Relaxed surfaces of TiV2Mn2 (I4/mmm)

Miller indices refer to the conventional cell with roughly a = 2.9 Å, c = 14.8 Å. A slab's termination, or an adsorbate's site, needn't be the most stable one. Unless it was free, the lattice is the bulk crystal's, which may come from another functional.

A (001) slab (4 Mn, 2 Ti and 4 V atoms, net moment 1.2 μB), relaxed in r2SCAN with the first 4 atoms held:
10
Lattice="2.9342 0 0 0 2.9342 0 0 0 28.072" pbc="T T F"
V 0 0 11.893
Mn 1.467 1.467 13.247
Ti 0 0 14.825
Mn 1.467 1.467 16.403
Ti 1.467 1.467 7.399
Mn 0 0 8.884
V 1.467 1.467 10.301
V 0 0 17.78
V 1.467 1.467 19.361
Mn 0 0 20.842

A (001) slab (4 Mn, 2 Ti and 4 V atoms), relaxed in r2SCAN:
10
Lattice="2.9342 0 0 0 2.9342 0 0 0 28.0397" pbc="T T F"
V 1.467 1.467 7.311
Mn 0 0 8.644
Ti 1.467 1.467 10.292
Mn 0 0 11.853
V 1.467 1.467 13.219
V 0 0 14.821
Mn 1.467 1.467 16.186
Ti 0 0 17.747
Mn 1.467 1.467 19.397
V 0 0 20.728

A (110) slab (20 Mn, 10 Ti and 20 V atoms), relaxed in r2SCAN:
50
Lattice="4.1496 0 0 0 14.9499 0 0 0 22.9993" pbc="T T F"
Ti 0 0 7.159
V 0 2.928 7.183
V 2.075 4.547 7.183
Ti 2.075 7.475 7.159
V 2.075 10.403 7.183
V 0 12.022 7.183
Mn 2.075 1.618 7.329
Mn 0 5.857 7.329
Mn 0 9.093 7.329
Mn 2.075 13.332 7.329
Ti 2.075 0 9.375
Mn 0 1.568 9.351
V 2.075 2.979 9.369
V 0 4.496 9.369
Mn 2.075 5.907 9.351
Ti 0 7.475 9.375
Mn 2.075 9.043 9.351
V 0 10.454 9.369
V 2.075 11.971 9.369
Mn 0 13.382 9.351
Ti 0 0 11.5
Mn 2.075 1.581 11.5
V 0 2.955 11.5
V 2.075 4.52 11.5
Mn 0 5.894 11.5
Ti 2.075 7.475 11.5
Mn 0 9.056 11.5
V 2.075 10.429 11.5
V 0 11.995 11.5
Mn 2.075 13.369 11.5
Ti 2.075 0 13.624
Mn 0 1.568 13.649
V 2.075 2.979 13.63
V 0 4.496 13.63
Mn 2.075 5.907 13.649
Ti 0 7.475 13.624
Mn 2.075 9.043 13.649
V 0 10.454 13.63
V 2.075 11.971 13.63
Mn 0 13.382 13.649
Mn 2.075 1.618 15.67
Mn 0 5.857 15.67
Mn 0 9.093 15.67
Mn 2.075 13.332 15.67
Ti 0 0 15.84
V 0 2.928 15.817
V 2.075 4.547 15.817
Ti 2.075 7.475 15.84
V 2.075 10.403 15.817
V 0 12.022 15.817

A (105) slab (20 Mn, 10 Ti and 20 V atoms), relaxed in r2SCAN:
50
Lattice="2.9342 0 0 0 20.9462 0 0 0 23.1932" pbc="T T F"
Ti 0 8.288 7.207
Ti 1.467 18.761 7.207
V 1.467 1.959 7.265
V 0 4.059 7.3
Mn 1.467 6.089 7.328
V 0 12.432 7.265
V 1.467 14.532 7.3
Mn 0 16.562 7.328
Mn 1.467 10.454 7.485
Mn 0 20.927 7.485
Mn 1.467 4.015 9.393
Mn 0 14.488 9.393
V 0 2.061 9.491
Ti 0 6.167 9.484
Mn 1.467 8.343 9.47
V 0 10.367 9.472
V 1.467 12.534 9.491
Ti 1.467 16.64 9.484
Mn 0 18.816 9.47
V 1.467 20.84 9.472
Mn 1.467 1.963 11.556
Ti 0 4.11 11.597
Mn 1.467 6.258 11.637
V 0 8.253 11.575
V 1.467 10.44 11.619
Mn 0 12.436 11.556
Ti 1.467 14.584 11.597
Mn 0 16.731 11.637
V 1.467 18.727 11.575
V 0 20.914 11.619
Ti 0 2.053 13.709
V 0 6.16 13.703
V 1.467 8.327 13.721
Mn 0 10.351 13.723
Ti 1.467 12.527 13.709
V 1.467 16.633 13.703
V 0 18.8 13.721
Mn 1.467 20.824 13.723
Mn 1.467 4.206 13.8
Mn 0 14.679 13.8
Mn 0 8.24 15.708
Mn 1.467 18.713 15.708
Mn 1.467 2.132 15.865
V 0 4.162 15.894
V 1.467 6.262 15.928
Mn 0 12.605 15.865
V 1.467 14.635 15.894
V 0 16.735 15.928
Ti 1.467 10.406 15.987
Ti 0 20.879 15.987

A (101) slab (16 Mn, 8 Ti and 16 V atoms), relaxed in r2SCAN:
40
Lattice="2.9342 0 0 0 15.2352 0 0 0 25.6094" pbc="T T F"
Mn 1.467 2.006 7.148
Mn 0 9.623 7.148
V 1.467 4.859 7.926
V 0 12.477 7.926
Ti 1.467 7.585 8.33
Ti 0 15.203 8.33
V 0 2.934 8.997
V 1.467 10.551 8.997
Mn 0 5.821 9.578
Mn 1.467 13.439 9.578
Mn 1.467 1.244 10.137
Mn 0 8.862 10.137
V 1.467 4.158 10.777
V 0 11.776 10.777
Ti 1.467 7.058 11.355
Ti 0 14.676 11.355
V 0 2.321 11.925
V 1.467 9.939 11.925
Mn 0 5.223 12.495
Mn 1.467 12.84 12.495
Mn 1.467 0.699 13.114
Mn 0 8.317 13.114
V 1.467 3.601 13.684
V 0 11.218 13.684
Ti 1.467 6.482 14.254
Ti 0 14.099 14.254
V 0 1.764 14.833
V 1.467 9.381 14.833
Mn 0 4.678 15.472
Mn 1.467 12.296 15.472
Mn 1.467 0.101 16.032
Mn 0 7.719 16.032
V 1.467 2.989 16.612
V 0 10.606 16.612
Ti 1.467 5.955 17.28
Ti 0 13.572 17.28
V 0 1.063 17.683
V 1.467 8.68 17.683
Mn 0 3.916 18.461
Mn 1.467 11.534 18.461

A (103) slab (20 Mn, 10 Ti and 20 V atoms, net moment 1.4 μB), relaxed in r2SCAN:
50
Lattice="2.9342 0 0 0 17.349 0 0 0 27.7896" pbc="T T F"
V 0 14.95 7.389
V 1.467 12.769 7.702
Mn 1.467 2.277 8.154
Mn 0 10.863 8.354
Ti 1.467 8.69 8.625
Ti 0 0.004 8.666
Mn 0 6.591 9.279
Mn 1.467 15.286 9.273
V 1.467 4.62 9.752
V 0 13.351 9.839
V 0 2.545 10.257
V 1.467 11.241 10.315
Mn 1.467 0.612 10.799
Mn 0 9.28 10.799
Ti 1.467 7.182 11.353
Ti 0 15.876 11.365
Mn 0 5.068 11.781
Mn 1.467 13.768 11.811
V 1.467 3.164 12.353
V 0 11.83 12.388
V 0 1.055 12.845
V 1.467 9.71 12.865
Mn 0 7.802 13.424
Mn 1.467 16.483 13.428
Ti 1.467 5.697 13.895
Ti 0 14.371 13.895
Mn 0 3.591 14.366
Mn 1.467 12.259 14.362
V 1.467 1.684 14.925
V 0 10.339 14.944
V 1.467 8.23 15.437
V 0 16.913 15.401
Mn 0 6.326 16.009
Mn 1.467 14.975 15.979
Ti 1.467 4.212 16.437
Ti 0 12.867 16.425
Mn 0 2.114 16.99
Mn 1.467 10.781 16.991
V 1.467 0.153 17.474
V 0 8.849 17.533
V 1.467 6.774 18.037
V 0 15.392 17.951
Mn 0 4.803 18.51
Mn 1.467 13.457 18.517
Ti 0 11.39 19.123
Ti 1.467 2.704 19.165
Mn 0 0.531 19.436
Mn 1.467 9.117 19.636
V 1.467 15.974 20.087
V 0 13.793 20.4

A (107) slab (24 Mn, 12 Ti and 24 V atoms), relaxed in r2SCAN:
60
Lattice="2.9342 0 0 0 25.4043 0 0 0 24.6219" pbc="T T F"
V 1.467 10.788 7.258
V 0 23.49 7.258
Mn 1.467 0.129 7.429
Mn 0 12.831 7.429
Ti 0 2.419 7.863
Ti 1.467 15.121 7.863
Mn 1.467 4.558 8.449
Mn 0 17.26 8.449
V 0 6.577 8.564
V 1.467 19.279 8.564
V 1.467 8.619 9.046
V 0 21.321 9.046
Mn 0 10.572 9.27
Mn 1.467 23.274 9.27
Ti 0 0.011 9.636
Ti 1.467 12.713 9.636
Mn 1.467 2.147 10.064
Mn 0 14.85 10.064
V 0 4.15 10.396
V 1.467 16.852 10.396
V 1.467 6.287 10.78
V 0 18.989 10.78
Mn 0 8.223 11.04
Mn 1.467 20.925 11.04
Ti 1.467 10.327 11.435
Ti 0 23.029 11.435
Mn 0 12.45 11.812
Mn 1.467 25.152 11.812
V 0 1.716 12.097
V 1.467 14.418 12.097
V 1.467 3.869 12.525
V 0 16.571 12.525
Mn 0 5.838 12.81
Mn 1.467 18.54 12.81
Ti 1.467 7.96 13.186
Ti 0 20.662 13.186
Mn 0 10.064 13.582
Mn 1.467 22.766 13.582
V 1.467 12 13.842
V 0 24.702 13.842
V 1.467 1.435 14.226
V 0 14.137 14.226
Mn 0 3.438 14.558
Mn 1.467 16.14 14.558
Ti 1.467 5.575 14.986
Ti 0 18.277 14.986
Mn 0 7.715 15.352
Mn 1.467 20.417 15.352
V 1.467 9.668 15.576
V 0 22.37 15.576
V 0 11.711 16.057
V 1.467 24.413 16.057
Mn 0 1.027 16.173
Mn 1.467 13.729 16.173
Ti 1.467 3.166 16.759
Ti 0 15.869 16.759
Mn 0 5.456 17.192
Mn 1.467 18.158 17.192
V 1.467 7.5 17.364
V 0 20.202 17.364

A (100) slab (16 Mn, 8 Ti and 16 V atoms), relaxed in r2SCAN:
40
Lattice="2.9342 0 0 0 14.9499 0 0 0 24.9698" pbc="T T F"
Mn 1.467 1.579 7.124
Mn 1.467 13.371 7.124
Ti 1.467 7.475 7.246
V 1.467 4.651 7.338
V 1.467 10.299 7.338
Mn 0 5.952 8.744
Mn 0 8.998 8.744
Ti 0 0 8.789
V 0 2.989 8.754
V 0 11.961 8.754
Mn 1.467 1.589 10.251
V 1.467 4.546 10.264
Ti 1.467 7.475 10.272
V 1.467 10.404 10.264
Mn 1.467 13.361 10.251
Ti 0 0 11.741
V 0 2.948 11.749
Mn 0 5.9 11.737
Mn 0 9.05 11.737
V 0 12.002 11.749
Mn 1.467 1.575 13.233
V 1.467 4.527 13.221
Ti 1.467 7.475 13.229
V 1.467 10.423 13.221
Mn 1.467 13.375 13.233
Ti 0 0 14.697
V 0 2.93 14.706
Mn 0 5.886 14.719
Mn 0 9.064 14.719
V 0 12.02 14.706
Mn 1.467 1.523 16.226
V 1.467 4.486 16.216
Ti 1.467 7.475 16.181
V 1.467 10.464 16.216
Mn 1.467 13.427 16.226
V 0 2.824 17.631
V 0 12.126 17.631
Ti 0 0 17.724
Mn 0 5.896 17.846
Mn 0 9.054 17.846
